Relaxed structures: amorphous SiO2/HfO2 with an oxide layer of 50% Mg and 50% Ta

Each slab has the added oxide between SiO2 below and HfO2 above. Learned potentials melted, quenched and relaxed it. DFT then relaxed only its middle, for up to 12 steps.

A slab (Hf24Mg4O110Si24Ta4), relaxed in r2SCAN:
166
Lattice="10.5 0 0 0 10.5 0 0 0 29" pbc="T T F"
O 6.931 1.698 5.232
O 6.355 4.455 5.462
O 7.755 9.486 5.456
O 8.863 3.273 5.581
O 6.727 7.056 5.731
O 9.401 7.14 5.819
Si 7.271 3.165 5.876
Si 6.895 0.259 6.033
O 5.298 10.439 6.036
O 0.881 2.665 6.069
O 4.234 6.1 6.146
Si 8.002 7.991 6.118
Si 5.842 5.8 6.277
O 1.516 6.285 6.285
O 3.029 1.208 6.654
Si 10.006 3.238 6.718
O 3.01 3.944 6.676
Si 10.464 6.344 6.825
Si 2.876 5.554 6.87
Si 2.219 2.569 6.988
Si 4.367 0.51 7.239
O 10.113 4.796 7.164
O 7.133 3.147 7.489
O 7.339 0.576 7.592
O 8.03 8.326 7.702
O 6.109 5.636 7.864
O 9.803 2.257 8.037
O 5.075 1.674 8.142
O 10.271 7.116 8.249
O 4.183 9.731 8.201
Si 6.678 1.872 8.359
O 2.779 5.827 8.469
O 1.797 2.549 8.568
Si 8.895 7.682 8.907
Si 0.367 2.768 9.309
Si 6.339 6.279 9.311
O 5.506 7.663 9.307
O 7.94 6.509 9.536
Si 4.85 9.099 9.54
O 7.148 1.866 9.902
O 0.818 4.398 9.891
Si 1.998 5.586 9.893
O 9.075 8.76 10.059
O 6.056 10.005 10.174
O 5.78 5.26 10.407
O 1.188 6.859 10.533
O 3.607 8.953 10.544
O 10.414 2.212 10.702
Si 6.948 0.618 10.913
O 3.158 5.296 10.979
Si 4.649 4.776 11.46
O 8.407 0.138 11.571
Si 8.896 9.034 11.637
O 4.55 3.243 11.758
Mg 0.403 3.695 11.912
O 2.137 0.1 11.996
Si 3.099 9.294 12.021
Si 0.923 7.279 12.087
O 10.32 8.502 12.228
O 6.237 1.112 12.27
O 7.699 8.345 12.498
O 2.311 7.996 12.597
O 1.81 2.611 12.902
O 5.037 5.506 12.879
O 0.409 5.938 12.878
O 4.406 9.672 12.894
Si 1.487 1.068 13.124
O 9.397 3.622 13.244
Mg 8.78 1.71 13.258
Si 5.363 0.355 13.42
O 10.433 0.687 13.415
Mg 3.688 3.036 13.424
O 4.619 1.501 14.244
Hf 9.711 5.153 14.432
Si 5.063 5.918 14.436
Ta 7.457 8.258 14.448
O 6.459 10.164 14.39
O 5.798 7.361 14.533
O 9.045 9.419 14.544
O 1.981 0.418 14.608
O 8.478 6.693 14.651
O 3.53 5.968 14.901
O 0.973 8.076 14.945
Ta 0.292 9.789 14.977
O 8.186 1.64 15.257
O 2.996 3.243 15.326
O 5.848 4.833 15.38
O 0.797 5.258 15.688
Mg 3.366 1.27 15.758
O 0.116 2.804 15.775
O 8.406 4.16 16.006
Hf 2.205 6.894 15.992
Si 9.064 2.654 16.204
Hf 6.62 0.588 16.33
O 7.293 9.02 16.376
Ta 1.743 3.668 16.545
O 4.702 0.141 16.624
O 3.384 8.318 16.568
O 0.119 10.04 16.786
Ta 6.663 4.569 17.142
O 6.09 2.575 17.226
O 6.238 6.388 17.507
O 2.135 2.064 17.556
O 9.006 2.124 17.7
O 2.525 4.992 17.69
O 1.353 7.221 17.836
O 9.138 7.47 18.026
Hf 3.957 9.408 18.074
O 7.075 0.264 18.279
Hf 7.502 8.711 18.334
Hf 0.272 8.811 18.43
O 8.015 4.762 18.516
O 5.409 4.408 18.82
O 5.521 8.474 18.79
O 2.007 9.843 18.89
O 4.205 0.667 19.063
Hf 5.416 2.302 19.193
O 9.16 9.754 19.241
Hf 8.858 1.235 19.434
O 0.251 4.88 19.444
Hf 1.824 6.037 19.408
Hf 5.495 6.408 19.414
Hf 2.199 1.337 19.458
Hf 9.137 6.025 19.487
O 3.641 7.041 19.845
O 0.253 1.855 19.926
O 7.236 2.291 20.041
O 7.334 7.236 19.975
O 3.577 2.743 20.053
O 0.324 7.463 20.052
O 1.988 0.961 21.648
O 5.491 0.962 21.647
O 8.986 0.955 21.645
O 1.983 6.21 21.646
O 5.489 6.212 21.643
O 8.992 6.205 21.644
O 1.989 3.486 21.836
O 5.488 3.488 21.834
O 8.988 3.481 21.84
O 1.989 8.736 21.837
O 5.488 8.738 21.835
O 8.99 8.732 21.837
Hf 0.239 2.367 22.128
Hf 3.738 2.371 22.129
Hf 7.237 2.368 22.13
Hf 0.238 7.616 22.13
Hf 3.737 7.622 22.126
Hf 7.237 7.619 22.124
Hf 1.988 4.954 23.228
Hf 5.488 4.955 23.225
Hf 8.988 4.953 23.228
Hf 1.989 10.203 23.229
Hf 5.489 10.204 23.228
Hf 8.988 10.201 23.228
O 0.236 0.993 23.6
O 3.739 0.996 23.599
O 7.239 0.995 23.604
O 0.236 6.244 23.605
O 3.737 6.246 23.596
O 7.238 6.246 23.596
O 0.24 3.802 23.654
O 3.739 3.805 23.654
O 7.235 3.805 23.654
O 0.239 9.052 23.656
O 3.739 9.054 23.656
O 7.237 9.053 23.651

A slab (Hf24Mg4O110Si24Ta4), relaxed in r2SCAN:
166
Lattice="10.5 0 0 0 10.5 0 0 0 29" pbc="T T F"
O 0.493 5.216 5.217
O 2.573 7.153 5.405
O 10.473 7.84 5.66
O 10.097 2.412 5.821
Si 1.056 6.641 5.843
O 5.292 7.533 5.925
O 3.752 9.564 5.957
O 7.954 8.522 6.07
Si 0.107 3.94 6.209
O 7.368 5.939 6.285
Si 3.743 7.962 6.257
O 5.491 1.182 6.423
Si 6.806 7.455 6.54
O 10.063 10.273 6.547
Si 9.496 8.738 6.612
O 2.925 1.389 6.696
Si 4.159 0.345 6.849
Si 9.605 1.288 6.929
O 1.523 3.655 6.913
O 8.011 1.134 6.957
O 6.892 3.44 7.077
O 9.396 4.462 7.147
Si 7.82 4.749 7.31
Si 6.64 1.864 7.355
O 1.114 6.364 7.435
Si 2.595 2.684 7.587
O 3.295 7.754 7.822
O 3.906 3.559 7.906
O 6.683 7.696 8.152
O 9.544 8.254 8.174
O 10.08 1.79 8.423
O 5.128 5.672 8.374
O 4.412 10.347 8.386
Si 2.109 6.927 8.567
O 7.615 5.301 8.829
O 0.889 10.125 8.807
O 6.284 1.548 8.92
O 2.072 2.208 9.023
Si 4.027 4.717 9.027
Si 6.416 6.373 9.037
Si 0.869 1.164 9.322
O 2.723 5.617 9.34
Si 0.029 8.854 9.342
Si 5.266 0.479 9.626
O 1.194 7.743 9.642
O 4.822 4.271 10.411
O 6.05 9.901 10.434
O 4.123 1.297 10.458
O 9.548 9.328 10.55
O 5.985 6.591 10.659
O 1.286 0.944 10.899
Si 2.85 1.194 11.439
Mg 6.461 8.456 11.483
Si 5.221 5.321 11.599
O 2.692 2.7 12.029
Si 9.177 9.828 12.073
O 8.794 0.932 12.267
O 3.769 5.332 12.384
O 3.25 10.402 12.36
O 6.346 5.166 12.74
O 7.944 8.981 12.663
O 5.247 8.483 12.93
O 0.068 9.571 12.87
Si 3.032 3.936 12.992
Si 3.931 9.282 13.331
O 7.527 3.061 13.408
Si 8.405 1.73 13.636
O 1.699 4.47 13.73
O 2.695 8.25 13.738
O 4.122 3.316 14.019
Si 7.133 4.517 14.032
Mg 6.736 9.436 14.306
Ta 1.015 9.189 14.444
O 9.699 2.193 14.522
Mg 2.134 6.293 14.513
O 8.385 5.407 14.557
O 2 0.353 14.654
O 0.411 7.339 14.725
O 4.551 10.05 14.68
O 7.812 0.71 14.769
Mg 0.587 3.498 15.083
O 6.169 4.358 15.357
O 9.957 9.716 15.506
O 3.323 5.281 15.743
Ta 4.372 3.818 15.864
Hf 9.484 6.461 15.912
O 7.122 8.686 16.032
Ta 3.318 0.114 16.088
Ta 9.499 0.887 16.158
O 0.354 5.123 16.223
O 1.986 9.024 16.248
O 3.853 1.937 16.277
O 0.581 1.975 16.428
O 4.43 9.554 17.328
O 8.134 6.349 17.48
O 8.331 1.077 17.631
O 4.962 4.086 17.742
O 10.45 7.297 17.745
Hf 6.341 8.885 17.741
O 0.008 0.013 17.903
O 2.473 0.34 17.939
O 2.389 3.676 17.919
O 5.461 7.043 18.026
O 2.469 7.081 18.026
Hf 1.288 5.393 18.23
Hf 1.404 8.859 18.196
O 7.286 3.31 18.318
O 10.388 3.675 18.312
Hf 6.544 5.318 18.298
O 6.049 0.468 18.352
Hf 1.275 2.016 18.387
Si 6.77 1.825 18.878
O 8.037 8.868 19.032
Hf 9.199 0.035 19.448
Hf 4.077 0.104 19.376
Hf 9.168 7.105 19.366
Hf 3.861 3.708 19.478
Hf 3.947 7.173 19.466
Hf 8.975 3.56 19.601
O 2.891 1.912 19.734
O 2.805 8.979 19.658
O 2.784 5.388 19.756
O 8.004 5.386 19.767
O 5.433 2.168 19.861
O 0.098 5.642 19.882
O 0 8.858 19.9
O 5.285 8.902 19.91
O 7.959 1.675 20.004
O 0.003 1.771 19.953
O 5.327 5.366 19.954
O 4.164 0.158 21.587
O 9.415 0.155 21.583
O 4.165 3.662 21.59
O 9.416 3.656 21.579
O 4.164 7.158 21.59
O 9.413 7.155 21.58
O 1.444 0.154 21.787
O 6.694 0.154 21.773
O 1.446 3.653 21.784
O 6.695 3.654 21.775
O 1.445 7.156 21.785
O 6.691 7.152 21.781
Hf 0.332 1.904 22.069
Hf 5.579 1.904 22.065
Hf 0.332 5.404 22.065
Hf 5.577 5.402 22.073
Hf 0.331 8.903 22.068
Hf 5.579 8.904 22.067
Hf 2.918 0.154 23.175
Hf 8.165 0.152 23.165
Hf 2.917 3.654 23.176
Hf 8.167 3.652 23.164
Hf 2.917 7.154 23.177
Hf 8.168 7.151 23.166
O 4.215 1.907 23.541
O 9.463 1.907 23.539
O 9.463 5.402 23.536
O 4.216 8.907 23.546
O 9.464 8.9 23.54
O 1.772 1.904 23.601
O 7.021 1.902 23.588
O 1.771 5.405 23.596
O 4.214 5.405 23.551
O 7.022 5.4 23.594
O 1.773 8.905 23.6
O 7.023 8.905 23.589

A slab (Hf24Mg4O110Si24Ta4), relaxed in r2SCAN:
166
Lattice="10.5 0 0 0 10.5 0 0 0 29" pbc="T T F"
O 1.396 0.926 5.421
O 4.021 1.155 5.463
O 2.792 8.955 5.468
O 6.609 2.054 5.617
O 0.823 3.657 5.727
Si 2.76 0.124 5.882
O 9.337 1.757 5.869
O 4.261 6.503 5.918
O 4.731 3.863 5.992
Si 0.438 2.083 6.111
Si 5.057 2.26 6.149
O 1.676 6.366 6.316
Si 2.963 7.455 6.299
O 9.622 5.495 6.528
Si 7.914 2.068 6.622
Si 0.707 5.04 6.665
Si 5.08 5.308 6.716
O 6.716 5.609 6.729
O 8.079 3.522 7.326
Si 8.201 5.135 7.298
O 2.84 0.066 7.501
O 0.707 1.94 7.693
O 7.493 1.018 7.812
O 5.08 1.998 7.762
O 3.342 8.028 7.776
O 5.368 9.921 8.076
O 1.086 4.467 8.177
O 4.499 5.243 8.246
Si 3.788 9.513 8.269
Si 6.01 0.874 8.491
O 8.447 5.785 8.755
Si 0.792 3.009 8.896
O 9.511 8.241 9.113
O 5.863 7.014 9.338
Si 4.707 5.907 9.668
O 9.948 3.248 9.765
Si 9.125 6.792 9.79
O 7.274 9.247 9.824
O 3.637 9.402 9.906
O 1.951 2.738 10.033
O 9.319 0.457 10.13
O 5.975 1.124 10.081
Si 8.899 9.4 10.062
Si 6.638 7.897 10.428
O 5.076 4.604 10.536
O 10.478 6.352 10.507
O 3.58 6.789 10.452
O 7.594 3.88 10.604
O 7.917 7.012 10.894
Si 9.065 3.431 11.101
Si 3.878 8.278 11.06
Si 6.266 4.108 11.492
Si 2.064 3.305 11.568
O 1.714 4.869 11.645
O 5.495 8.184 11.587
O 9.23 9.168 11.647
Si 6.156 1.048 11.683
Si 9.075 0.495 11.836
Si 0.33 5.659 11.93
O 8.981 2.135 11.995
O 7.454 0.283 12.201
O 6.012 2.63 12.195
O 3.527 3.115 12.237
O 9.621 4.566 12.151
O 2.964 8.601 12.327
O 4.879 0.487 12.514
O 1.067 2.526 12.573
O 6.403 5.202 12.616
O 10.303 0.281 12.946
O 0.314 6.579 13.224
O 2.452 0.552 13.393
Mg 9.886 8.53 13.455
Si 0.931 1.262 13.56
Ta 4.211 1.985 13.58
Si 2.716 9.405 13.724
Hf 6.52 6.707 13.878
O 8.426 7.212 13.884
O 1.303 8.954 14.338
O 3.973 9.374 14.7
O 5.527 2.483 14.798
Hf 9.682 5.58 14.877
O 3.083 2.531 15.019
O 4.833 6.114 14.998
O 0.571 1.541 15.095
O 7.378 5.363 15.133
O 1.094 4.697 15.155
O 8.2 1.546 15.291
Mg 7.287 3.276 15.405
O 9.514 9.405 15.361
Mg 2.942 5.53 15.489
O 6.358 7.873 15.677
O 9.178 3.935 15.965
O 2.556 7.373 15.985
Ta 9.423 0.654 16.251
O 9.902 6.934 16.259
Hf 0.823 8.318 16.308
Hf 4.307 8.233 16.356
Hf 1.356 3.092 16.52
Mg 8.017 8.564 16.529
Ta 4.407 2.599 16.709
Ta 6.308 5.989 16.76
O 5.764 4.079 16.855
O 3.128 4.253 17.021
O 5.298 1.099 17.232
O 2.703 1.712 17.379
O 10.24 2.029 17.428
O 0.438 9.936 17.422
O 8.13 10.342 17.45
O 4.631 6.427 17.591
O 7.837 5.274 17.748
O 3.888 9.464 17.73
O 0.571 4.48 17.929
Hf 9.145 3.734 18.018
O 7.022 7.531 17.955
O 1.317 7.655 18.324
O 7.81 2.478 18.716
O 4.396 2.818 18.83
Hf 3.954 0.613 18.916
Hf 4.195 4.785 18.938
Hf 7.589 0.664 19.261
Hf 0.648 6.018 19.274
Hf 0.52 9.312 19.305
Hf 7.838 6.486 19.431
O 9.583 7.563 19.436
O 5.775 10.493 19.745
O 9.331 4.992 19.765
O 2.424 5.202 19.787
O 5.974 5.304 19.755
O 2.271 10.225 19.781
O 9.341 10.308 19.834
O 0.608 1.131 21.451
O 4.117 1.131 21.453
O 7.607 1.132 21.454
O 0.612 6.383 21.451
O 4.115 6.38 21.452
O 7.609 6.382 21.452
O 0.612 3.852 21.64
O 4.114 3.85 21.642
O 7.616 3.852 21.644
O 0.608 9.103 21.654
O 4.111 9.102 21.651
O 7.606 9.101 21.653
Hf 2.363 4.965 21.929
Hf 5.864 4.968 21.929
Hf 9.363 4.966 21.93
Hf 2.359 10.213 21.935
Hf 5.859 10.218 21.94
Hf 9.356 10.215 21.937
Hf 0.61 2.379 23.034
Hf 4.112 2.379 23.036
Hf 7.612 2.38 23.038
Hf 0.608 7.625 23.04
Hf 4.11 7.626 23.04
Hf 7.606 7.626 23.041
O 2.36 1.08 23.407
O 5.86 1.083 23.417
O 9.357 1.08 23.41
O 2.359 6.326 23.407
O 5.861 6.328 23.411
O 9.36 6.328 23.409
O 2.361 3.522 23.454
O 5.862 3.526 23.455
O 9.364 3.524 23.46
O 2.359 8.769 23.463
O 5.857 8.773 23.469
O 9.356 8.77 23.465

A slab (Hf24Mg4O110Si24Ta4), relaxed in r2SCAN:
166
Lattice="10.5 0 0 0 10.5 0 0 0 29" pbc="T T F"
O 1.267 0.123 5.299
O 0.49 7.967 5.404
O 6.557 0.323 5.494
O 2.345 2.781 5.471
O 9.202 10.196 5.54
O 3.813 0.568 5.611
O 9.549 5.747 5.792
Si 2.338 1.19 5.929
O 5.148 8.707 5.9
Si 0.176 9.542 5.872
O 1.743 5.409 5.957
O 7.135 4.186 6.117
O 4.388 4.452 6.184
Si 0.481 6.482 6.19
O 7.004 6.656 6.213
Si 5.132 10.328 6.157
Si 2.765 4.144 6.327
Si 7.849 10.387 6.425
Si 8.097 5.47 6.493
Si 6.256 7.944 6.832
Si 5.749 4.013 7.008
O 7.51 8.94 7.096
O 1.971 1.234 7.512
O 0.181 9.492 7.486
O 5.652 2.505 7.562
O 7.8 0.941 7.686
O 5.297 0.058 7.782
O 0.517 6.892 7.764
O 2.685 3.723 7.897
O 8.501 5.274 8.068
O 5.387 7.601 8.162
Si 6.307 1.23 8.334
O 5.978 4.854 8.398
Si 2.272 2.344 8.642
Si 0.326 8.301 8.554
Si 7.366 5.137 9.201
O 1.673 8.675 9.38
O 0.924 2.673 9.509
O 9.598 8.161 9.581
O 3.323 1.687 9.668
Si 5.665 7.334 9.763
O 6.313 1.4 9.922
O 7.068 6.516 9.977
O 7.889 3.999 10.191
O 4.454 6.496 10.405
O 5.911 8.651 10.71
Si 1.89 8.784 10.981
Si 0.611 2.786 11.098
Si 3.091 1.142 11.184
Si 9.676 8.147 11.204
O 2.892 10.03 11.284
O 9.556 2.317 11.39
Si 6.044 1.472 11.521
O 2.263 7.303 11.495
Si 8.298 3.352 11.606
O 0.669 4.328 11.608
O 9.855 6.643 11.738
O 0.434 9.077 11.658
O 1.77 1.87 11.807
Si 3.612 6.437 11.809
O 8.363 8.827 11.764
O 4.476 1.592 11.904
Si 6.801 9.087 11.995
O 6.642 0.168 12.208
O 6.942 2.664 12.168
O 3.492 5.003 12.454
Si 10.206 5.277 12.506
O 8.784 4.467 12.675
O 4.283 7.465 12.886
O 6.578 8.522 13.502
O 0.327 5.579 13.965
Mg 3.975 4.38 14.181
O 4.261 9.799 14.342
O 0.352 2.346 14.403
Ta 4.895 7.93 14.581
O 4.682 1.937 14.811
O 5.111 5.919 14.821
Mg 9.326 1.248 14.919
Mg 7.652 9.319 15.051
O 9.619 9.804 15.079
Si 3.928 0.529 15.301
O 7.425 0.875 15.427
O 8.58 6.207 15.529
O 2.289 0.665 15.595
O 2.834 3.719 15.664
O 6.617 3.802 15.719
Ta 10.38 5.997 15.792
O 0.817 7.683 15.766
Ta 1.283 2.688 15.927
O 6.436 7.901 15.87
O 3.652 7.865 16.045
Hf 0.764 9.611 16.133
Ta 6.122 2.084 16.175
Hf 6.603 5.862 16.167
O 0.267 4.221 16.415
O 4.729 0.398 16.724
O 10.304 1.318 16.802
O 5.006 2.752 17.722
O 4.973 5.737 17.698
O 7.407 2.02 17.809
O 10.206 6.379 17.778
O 2.207 2.463 17.931
O 10.167 9.317 17.862
O 2.297 9.42 17.873
O 2.35 5.847 18.014
O 7.516 6.184 17.994
Hf 3.436 7.577 17.966
O 7.653 9.445 18.044
Hf 8.853 0.624 18.176
Hf 3.581 4.168 18.224
Mg 3.48 0.708 18.304
Hf 8.83 7.708 18.492
O 5.024 8.028 19.089
O 5.104 0.672 19.475
O 10.285 0.803 19.542
Hf 6.234 2.474 19.486
O 10.372 4.112 19.463
Hf 6.248 5.791 19.507
Hf 0.848 5.861 19.468
Hf 1.054 9.431 19.543
Hf 0.964 2.498 19.584
Hf 6.24 9.547 19.562
O 4.93 4.177 19.748
O 2.293 7.716 19.879
O 10.225 7.698 19.914
O 2.286 0.627 19.987
O 7.635 0.73 19.985
O 2.359 4.155 19.959
O 7.424 4.183 19.954
O 7.473 7.676 20.035
O 1.156 2.437 21.628
O 6.402 2.443 21.633
O 1.147 5.941 21.631
O 6.399 5.937 21.618
O 1.149 9.431 21.633
O 6.402 9.432 21.626
O 3.68 2.435 21.827
O 8.929 2.439 21.821
O 3.674 5.937 21.82
O 8.927 5.939 21.83
O 3.677 9.435 21.821
O 8.928 9.44 21.834
Hf 2.565 0.685 22.113
Hf 7.816 0.689 22.117
Hf 2.564 4.186 22.111
Hf 7.813 4.19 22.111
Hf 2.559 7.686 22.115
Hf 7.815 7.688 22.112
Hf 5.148 2.437 23.216
Hf 10.399 2.439 23.21
Hf 5.15 5.936 23.203
Hf 10.398 5.938 23.219
Hf 5.148 9.434 23.209
Hf 10.4 9.438 23.22
O 1.193 0.688 23.583
O 4.002 0.684 23.64
O 6.441 0.686 23.584
O 9.253 0.695 23.645
O 1.193 4.19 23.583
O 4.002 4.188 23.637
O 6.442 4.193 23.584
O 9.251 4.187 23.64
O 1.192 7.689 23.593
O 4.001 7.686 23.636
O 6.441 7.683 23.579
O 9.25 7.689 23.645

A slab (Hf24Mg4O110Si24Ta4), relaxed in r2SCAN:
166
Lattice="10.5 0 0 0 10.5 0 0 0 29" pbc="T T F"
O 7.506 3.908 5.15
O 5.923 6.235 5.34
O 10.264 2.8 5.427
Si 8.931 3.667 5.936
Si 6.281 4.722 5.911
O 4.933 3.802 5.983
O 3.517 6.931 5.969
O 5.306 8.948 5.982
O 1.143 0.468 6.057
O 2.437 2.69 6.064
O 9.44 5.187 6.246
Si 5.055 7.336 6.205
O 4.754 1.205 6.275
Si 0.943 2.064 6.343
O 1.452 8.335 6.464
Si 3.985 2.627 6.612
O 1.377 5.684 6.788
Si 4.836 10.209 6.94
Si 2.263 7.018 6.972
Si 1.723 9.815 7.042
O 8.547 2.899 7.319
O 6.855 5.044 7.4
O 3.308 9.922 7.367
Si 10.419 5.594 7.467
O 5.298 7.05 7.792
O 0.447 2.175 7.912
O 3.798 2.827 8.217
O 10.167 6.987 8.244
O 5.816 10.239 8.246
Si 6.586 6.3 8.385
O 7.691 7.498 8.45
Si 9.658 3 8.497
O 1.031 9.946 8.464
O 10.247 4.505 8.649
O 2.628 7.058 8.552
Si 9.048 7.477 9.313
Si 5.804 0.507 9.685
Si 3.439 2.316 9.719
O 6.659 1.908 9.753
O 9.435 8.971 9.794
O 4.254 0.921 9.944
O 9.219 2.36 9.884
O 6.369 5.747 9.879
Si 0.502 9.422 9.9
O 1.852 2.191 10.095
Si 2.497 7.143 10.145
O 1.187 8.042 10.427
O 8.825 6.405 10.533
O 2.443 5.597 10.594
Si 7.846 2.448 10.735
O 3.995 3.444 10.728
O 6.452 10.072 10.87
O 0.718 0.026 11.041
Si 7.506 5.578 11.028
O 3.629 7.83 11.119
O 7.715 3.984 11.22
Si 1.347 1.465 11.486
Si 3.304 4.625 11.557
O 7.942 1.449 12.002
O 2.775 1.353 12.236
O 4.578 5.305 12.243
Si 6.991 0.161 12.313
O 7.012 6.231 12.416
O 0.304 2.09 12.548
Si 3.454 7.904 12.746
O 2.255 4.27 12.751
O 5.701 0.681 13.097
Si 5.614 6.065 13.204
O 2.149 7.014 13.235
O 3.084 9.37 13.296
O 7.777 9.633 13.283
O 4.861 7.49 13.478
Hf 3.873 0.756 13.683
Ta 1.576 5.353 14.191
Mg 1.429 9.325 14.436
Hf 0.115 1.885 14.54
O 10.083 10.205 14.461
O 0.182 4.145 14.582
O 5.824 5.227 14.555
Si 8.69 9.346 14.599
O 1.881 0.781 14.745
O 8.947 7.756 14.804
O 4.087 2.509 14.908
O 3.004 5.055 15.307
O 0.849 6.576 15.587
O 4.161 10.485 15.69
O 9.076 2.192 15.802
Hf 4.695 4.284 15.838
O 2.435 8.425 16.01
O 8.046 9.622 16.115
Hf 2.826 1.722 16.338
O 1.113 2.586 16.342
Mg 10.053 3.817 16.594
Hf 8.577 7.5 16.764
O 7.491 5.891 16.851
Mg 8.501 0.821 17.028
Ta 3.801 9.291 17.103
Ta 1.36 7.258 17.271
O 3.808 3.103 17.411
O 10.385 8.658 17.454
O 4.893 5.348 17.561
O 10.024 6.149 17.655
O 5.472 8.826 17.728
O 3.042 0.365 17.918
O 2.266 5.758 18.015
O 10.02 0.73 18.437
O 7.043 0.737 18.477
O 6.931 3.735 18.541
O 2.801 8.249 18.453
Hf 6.598 5.658 18.61
O 10.296 3.819 18.651
O 7.583 7.727 18.661
Hf 3.465 4.263 19.009
Hf 6.675 9.443 19.278
Hf 10.361 9.398 19.371
Ta 10.295 5.578 19.486
O 0.642 7.445 19.526
O 2.044 2.599 19.552
Hf 3.335 1.104 19.793
Hf 10.459 2.109 19.759
Hf 6.783 2.272 19.774
O 4.697 2.555 19.853
Mg 2.62 7 19.985
O 4.848 5.296 20.073
O 8.549 5.403 20.093
O 1.587 5.103 20.242
O 8.559 9.744 20.179
O 4.982 10.219 20.17
O 1.422 10.432 20.181
O 8.631 2.478 20.344
O 3.251 1.138 21.814
O 6.751 1.142 21.814
O 10.252 1.137 21.815
O 3.249 6.386 21.798
O 6.747 6.39 21.797
O 10.253 6.386 21.801
O 3.25 3.856 21.999
O 6.752 3.861 22.001
O 10.255 3.856 21.997
O 3.25 9.111 22.005
O 6.752 9.114 22.009
O 10.25 9.11 22.005
Hf 1.503 4.973 22.28
Hf 5 4.972 22.279
Hf 8.504 4.972 22.277
Hf 1.501 10.225 22.297
Hf 5.001 10.225 22.296
Hf 8.502 10.226 22.298
Hf 3.251 2.388 23.396
Hf 6.752 2.39 23.396
Hf 10.253 2.39 23.395
Hf 3.25 7.632 23.387
Hf 6.75 7.633 23.387
Hf 10.25 7.634 23.388
O 1.504 1.091 23.773
O 5.002 1.091 23.772
O 8.502 1.093 23.773
O 1.501 3.535 23.814
O 5 3.533 23.812
O 8.504 3.535 23.811
O 1.504 6.337 23.757
O 4.999 6.335 23.755
O 8.499 6.338 23.751
O 1.499 8.778 23.818
O 4.999 8.777 23.816
O 8.501 8.778 23.82
